Relaxed structures from a DFT study of these cases:
- Pt (Fm-3m)
- pseudomorphic Pt on Os(0001)

They can include metastable forms and reference structures, such as a clean host or a free molecule. Learned potentials proposed many of the starting structures, and made any amorphous part.

Whole layers (Os8Pt), relaxed in r2SCAN+rVV10 with the first 2 atoms held:
9
Lattice="2.7307 0 0 1.3654 2.3649 0 0 0 37.1" pbc="T T F"
Os 0 0 2
Os 2.731 1.577 4.155
Os 0 0 6.302
Os 2.731 1.577 8.47
Os 0 0 10.611
Os 2.731 1.577 12.777
Os 0 0 14.941
Os 2.731 1.577 17.019
Pt 0 0 19.299

Whole layers (Os8Pt), relaxed in r2SCAN+rVV10 with the first 2 atoms held:
9
Lattice="2.7307 0 0 1.3654 2.3649 0 0 0 37.1" pbc="T T F"
Os 0 0 2
Os 2.731 1.577 4.155
Os 0 0 6.3
Os 2.731 1.577 8.469
Os 0 0 10.609
Os 2.731 1.577 12.774
Os 2.731 0.001 14.935
Os 2.731 1.577 17.017
Pt 1.365 0.79 19.319

Whole layers (Os8Pt), relaxed in PBEsol with the first 2 atoms held:
9
Lattice="2.7284 0 0 1.3642 2.3629 0 0 0 37.0688" pbc="T T F"
Os 0 0 1.998
Os 2.728 1.575 4.151
Os 0 0 6.297
Os 2.728 1.575 8.465
Os 0 0 10.607
Os 2.728 1.575 12.771
Os 0 0 14.932
Os 2.728 1.575 17.018
Pt 1.364 0.788 19.308

Whole layers (Os8Pt), relaxed in rev-vdW-DF2 with the first 2 atoms held:
9
Lattice="2.7462 0 0 1.3731 2.3783 0 0 0 37.3107" pbc="T T F"
Os 0 0 2.011
Os 2.746 1.585 4.178
Os 0 0 6.336
Os 2.746 1.585 8.519
Os 0 0 10.673
Os 2.746 1.585 12.851
Os 0 0 15.025
Os 2.746 1.585 17.121
Pt 1.373 0.792 19.434

Whole layers (Os8Pt), relaxed in RPBE with the first 2 atoms held:
9
Lattice="2.7636 0 0 1.3818 2.3934 0 0 0 37.5471" pbc="T T F"
Os 0 0 2.024
Os 2.764 1.596 4.205
Os 2.764 0.001 6.376
Os 2.764 1.597 8.572
Os 2.764 0.002 10.738
Os 2.764 1.598 12.93
Os 2.764 0.003 15.119
Os 2.764 1.599 17.223
Pt 1.382 0.801 19.563

Whole layers (Os8Pt2), relaxed in r2SCAN+rVV10 with the first 2 atoms held:
10
Lattice="2.7307 0 0 1.3654 2.3649 0 0 0 37.1" pbc="T T F"
Os 0 0 2
Os 2.731 1.577 4.155
Os 2.731 0.001 6.299
Os 2.731 1.579 8.469
Os 2.731 0.003 10.614
Os 2.732 1.58 12.772
Os 2.732 0.004 14.929
Os 2.732 1.581 17.043
Pt 1.366 0.793 19.296
Pt 2.735 1.583 21.678

Whole layers (Os8Pt2), relaxed in r2SCAN+rVV10 with the first 2 atoms held:
10
Lattice="2.7307 0 0 1.3654 2.3649 0 0 0 37.1" pbc="T T F"
Os 0 0 2
Os 2.731 1.577 4.155
Os 0 0 6.299
Os 2.731 1.577 8.47
Os 0 0 10.615
Os 2.731 1.577 12.772
Os 0 0 14.929
Os 2.731 1.577 17.046
Pt 1.365 0.788 19.292
Pt 1.365 2.364 21.644

Whole layers (Os8Pt2), relaxed in PBEsol with the first 2 atoms held:
10
Lattice="2.7284 0 0 1.3642 2.3629 0 0 0 37.0688" pbc="T T F"
Os 0 0 1.998
Os 2.728 1.575 4.151
Os 2.728 0.001 6.295
Os 2.728 1.576 8.465
Os 2.728 0.001 10.611
Os 2.728 1.577 12.767
Os 2.728 0.001 14.924
Os 2.728 1.576 17.042
Pt 1.364 0.789 19.282
Pt 2.728 0.001 21.616

Whole layers (Os8Pt2), relaxed in rev-vdW-DF2 with the first 2 atoms held:
10
Lattice="2.7462 0 0 1.3731 2.3783 0 0 0 37.3107" pbc="T T F"
Os 0 0 2.011
Os 2.746 1.585 4.178
Os 0 0 6.334
Os 2.746 1.586 8.518
Os 2.746 0.001 10.677
Os 2.746 1.586 12.846
Os 2.746 0.001 15.017
Os 2.746 1.586 17.146
Pt 1.373 0.793 19.407
Pt 2.746 0.001 21.775

Whole layers (Os8Pt2), relaxed in RPBE with the first 2 atoms held:
10
Lattice="2.7636 0 0 1.3818 2.3934 0 0 0 37.5471" pbc="T T F"
Os 0 0 2.024
Os 2.764 1.596 4.205
Os 0 0 6.374
Os 2.764 1.596 8.572
Os 2.764 0.001 10.744
Os 2.764 1.596 12.927
Os 2.764 0.001 15.112
Os 2.764 1.596 17.251
Pt 1.382 0.799 19.534
Pt 2.764 0.001 21.936

Whole layers (Os8Pt3), relaxed in r2SCAN+rVV10 with the first 2 atoms held:
11
Lattice="2.7307 0 0 1.3654 2.3649 0 0 0 37.1" pbc="T T F"
Os 0 0 2
Os 2.731 1.577 4.155
Os 0 0 6.299
Os 2.731 1.577 8.469
Os 0.001 0 10.615
Os 2.732 1.577 12.772
Os 0.002 0.001 14.929
Os 2.732 1.577 17.043
Pt 1.368 0.789 19.304
Pt 0.005 0.001 21.645
Pt 1.375 0.791 24.013

Whole layers (Os8Pt3), relaxed in r2SCAN+rVV10 with the first 2 atoms held:
11
Lattice="2.7307 0 0 1.3654 2.3649 0 0 0 37.1" pbc="T T F"
Os 0 0 2
Os 2.731 1.577 4.155
Os 0 0 6.298
Os 2.731 1.577 8.467
Os 0 0 10.613
Os 2.731 1.576 12.77
Os 1.365 2.365 14.926
Os 2.731 1.577 17.038
Pt 1.365 0.789 19.304
Pt 1.365 2.363 21.636
Pt 2.731 1.568 23.979

Whole layers (Os8Pt3), relaxed in PBEsol with the first 2 atoms held:
11
Lattice="2.7284 0 0 1.3642 2.3629 0 0 0 37.0688" pbc="T T F"
Os 0 0 1.998
Os 2.728 1.575 4.151
Os 1.364 2.36 6.294
Os 2.728 1.569 8.463
Os 1.364 2.354 10.61
Os 2.728 1.563 12.767
Os 1.364 2.349 14.922
Os 2.728 1.56 17.037
Pt 1.364 0.769 19.297
Pt 1.364 2.336 21.618
Pt 2.728 1.538 23.944

Whole layers (Os8Pt3), relaxed in rev-vdW-DF2 with the first 2 atoms held:
11
Lattice="2.7462 0 0 1.3731 2.3783 0 0 0 37.3107" pbc="T T F"
Os 0 0 2.011
Os 2.746 1.585 4.178
Os 2.746 0.001 6.334
Os 2.746 1.587 8.517
Os 2.746 0.003 10.676
Os 2.746 1.59 12.846
Os 2.746 0.005 15.015
Os 2.746 1.591 17.141
Pt 1.373 0.801 19.422
Pt 2.746 0.016 21.773
Pt 2.746 1.609 24.132

Whole layers (Os8Pt3), relaxed in RPBE with the first 2 atoms held:
11
Lattice="2.7636 0 0 1.3818 2.3934 0 0 0 37.5471" pbc="T T F"
Os 0 0 2.024
Os 2.764 1.596 4.205
Os 1.382 2.391 6.373
Os 2.764 1.591 8.57
Os 1.382 2.386 10.741
Os 2.764 1.586 12.925
Os 1.382 2.382 15.108
Os 2.764 1.583 17.243
Pt 1.382 0.781 19.547
Pt 1.382 2.371 21.932
Pt 2.764 1.571 24.325

Whole layers (Os8Pt), relaxed in r2SCAN+rVV10 with the first 2 atoms held:
9
Lattice="2.7307 0 0 1.3654 2.3649 0 0 0 37.1" pbc="T T F"
Os 0 0 2
Os 2.731 1.577 4.155
Os 0 0 6.294
Os 2.732 1.576 8.459
Os 1.367 2.364 10.627
Os 2.732 1.576 12.773
Os 1.367 2.364 14.879
Pt 2.734 1.575 17.17
Os 1.369 2.363 19.378

Whole layers (Os8Pt), relaxed in r2SCAN+rVV10 with the first 2 atoms held:
9
Lattice="2.7307 0 0 1.3654 2.3649 0 0 0 37.1" pbc="T T F"
Os 0 0 2
Os 2.731 1.577 4.155
Os 0 0 6.292
Os 2.731 1.577 8.462
Os 2.731 0.001 10.627
Os 2.731 1.578 12.767
Os 2.731 0.002 14.881
Pt 2.731 1.58 17.165
Os 1.365 0.791 19.359

Whole layers (Os8Pt), relaxed in PBEsol with the first 2 atoms held:
9
Lattice="2.7284 0 0 1.3642 2.3629 0 0 0 37.0688" pbc="T T F"
Os 0 0 1.998
Os 2.728 1.575 4.151
Os 1.364 2.362 6.288
Os 2.728 1.574 8.458
Os 1.364 2.361 10.622
Os 2.728 1.573 12.763
Os 1.364 2.36 14.878
Pt 2.728 1.571 17.155
Os 1.364 0.783 19.346

Whole layers (Os8Pt), relaxed in rev-vdW-DF2 with the first 2 atoms held:
9
Lattice="2.7462 0 0 1.3731 2.3783 0 0 0 37.3107" pbc="T T F"
Os 0 0 2.011
Os 2.746 1.585 4.178
Os 2.746 0.002 6.328
Os 2.746 1.589 8.511
Os 2.746 0.006 10.689
Os 2.746 1.593 12.842
Os 2.746 0.008 14.969
Pt 2.746 1.596 17.267
Os 1.373 0.804 19.477

Whole layers (Os8Pt), relaxed in RPBE with the first 2 atoms held:
9
Lattice="2.7636 0 0 1.3818 2.3934 0 0 0 37.5471" pbc="T T F"
Os 0 0 2.024
Os 2.764 1.596 4.205
Os 0 0 6.367
Os 2.764 1.596 8.564
Os 0 0 10.755
Os 2.764 1.596 12.923
Os 2.764 0.001 15.06
Pt 2.764 1.595 17.382
Os 1.382 0.797 19.609
